Relaxed structures: InAs/In0.1875Al0.5625Ga0.25As0.25Sb0.75 on InP(001)

Each layer is strained to the substrate's lattice, and an alloy is one quasirandom cell.

Bulk In0.1875Al0.5625Ga0.25As0.25Sb0.75, strained in its (001) plane (9 Al, 4 As, 4 Ga, 3 In and 12 Sb atoms), relaxed in r2SCAN+rVV10:
32
Lattice="8.3226 0 0 0 8.3226 0 0 0 12.5978" pbc="T T T"
Al 0.019 4.201 0.738
Al 4.142 4.187 0.763
Al 0.117 8.279 0.833
Ga 4.055 8.29 0.835
Sb 2.068 4.235 2.339
Sb 6.256 4.221 2.342
As 2.072 8.254 2.305
Sb 6.246 8.265 2.329
Al 2.078 6.363 3.834
In 2.011 1.986 3.94
Ga 6.239 6.252 3.998
In 6.343 2.074 4.1
Sb 0.064 6.26 5.507
Sb 4.092 6.256 5.511
As 0.082 2.064 5.713
Sb 4.113 2.067 5.707
Ga 0.108 0.039 7.1
Al 0.136 4.104 7.086
Al 4.017 4.212 7.186
Ga 4.048 8.269 7.182
Sb 6.261 4.243 8.571
Sb 6.259 8.249 8.564
As 2.058 8.317 8.643
As 2.05 4.159 8.667
Al 2.061 6.248 10.036
Al 2.076 2.067 10.055
Al 6.253 6.261 10.236
In 6.236 2.067 10.264
Sb 0.056 6.27 11.738
Sb 4.103 6.263 11.738
Sb 0.142 2.055 11.851
Sb 4.013 2.055 11.855

A superlattice of the two layers (13 Al, 30 As, 6 Ga, 29 In and 18 Sb atoms), relaxed in r2SCAN:
96
Lattice="8.3226 0 0 0 8.3226 0 0 0 37.8203" pbc="T T T"
In 8.31 0.028 0.798
In 0.017 4.138 0.751
In 4.141 4.224 0.866
In 4.177 8.264 0.907
As 2.046 4.18 2.408
As 6.272 4.177 2.373
As 2.051 8.31 2.411
As 6.275 8.318 2.434
In 2.078 2.083 3.972
In 6.243 2.103 3.974
In 2.053 6.246 4.003
In 6.271 6.229 3.994
As 4.16 2.088 5.55
As 4.164 6.241 5.544
As 0 2.088 5.558
As 8.321 6.241 5.599
In 4.163 0.001 7.126
In 8.321 0.015 7.148
In 4.16 4.167 7.131
In 0.001 4.153 7.153
As 2.086 0.003 8.716
As 6.236 0.003 8.716
As 2.087 4.162 8.717
As 6.236 4.162 8.716
In 2.083 2.085 10.293
In 6.24 2.083 10.292
In 2.081 6.241 10.294
In 6.241 6.243 10.292
As 4.163 2.088 11.867
As 8.322 2.088 11.867
As 4.162 6.237 11.873
As 8.321 6.236 11.872
In 0.005 0.002 13.435
In 4.156 0.005 13.432
In 4.172 4.158 13.455
In 8.313 4.16 13.46
As 2.083 0.008 15.014
As 6.24 0.006 14.997
As 2.085 4.152 15.023
As 6.239 4.154 15.056
In 6.24 2.048 16.613
In 2.081 2.076 16.606
In 2.097 6.244 16.577
In 6.229 6.272 16.59
As 0.001 2.055 18.208
As 4.158 2.052 18.212
As 0.008 6.262 18.15
As 4.158 6.262 18.2
Al 4.182 4.157 19.508
Al 8.302 4.182 19.469
Al 0.072 8.295 19.552
Ga 4.106 8.318 19.615
Sb 2.064 4.216 21.026
As 2.059 8.274 20.999
Sb 6.259 4.215 21.12
Sb 6.266 8.27 21.124
Al 2.074 6.361 22.513
In 2.014 1.989 22.657
Ga 6.24 6.245 22.758
In 6.355 2.082 22.876
Sb 0.084 6.254 24.229
Sb 4.07 6.253 24.227
Sb 4.103 2.065 24.443
As 0.104 2.063 24.455
Ga 0.115 0.03 25.826
Al 0.144 4.106 25.816
Al 4.011 4.214 25.91
Ga 4.043 8.261 25.907
Sb 6.26 4.242 27.291
Sb 6.259 8.245 27.286
As 2.053 4.16 27.392
As 2.059 8.312 27.369
Al 2.075 2.064 28.766
Al 2.064 6.245 28.755
In 6.235 2.066 28.989
Al 6.256 6.257 28.959
Sb 0.065 6.268 30.456
Sb 4.098 6.258 30.454
Sb 0.153 2.051 30.567
Sb 4 2.05 30.57
Al 0.039 4.199 32.049
Al 4.117 4.183 32.073
Al 0.134 8.276 32.149
Ga 4.036 8.284 32.147
Sb 6.251 4.209 33.605
Sb 6.242 8.271 33.599
Sb 2.066 4.243 33.685
As 2.072 8.245 33.652
Ga 6.228 6.245 35.234
Al 2.082 6.363 35.206
In 2.011 1.987 35.291
In 6.335 2.076 35.369
Sb 4.153 6.267 36.808
Sb 8.318 6.271 36.788
As 0.033 2.061 36.996
Sb 4.149 2.064 37.015
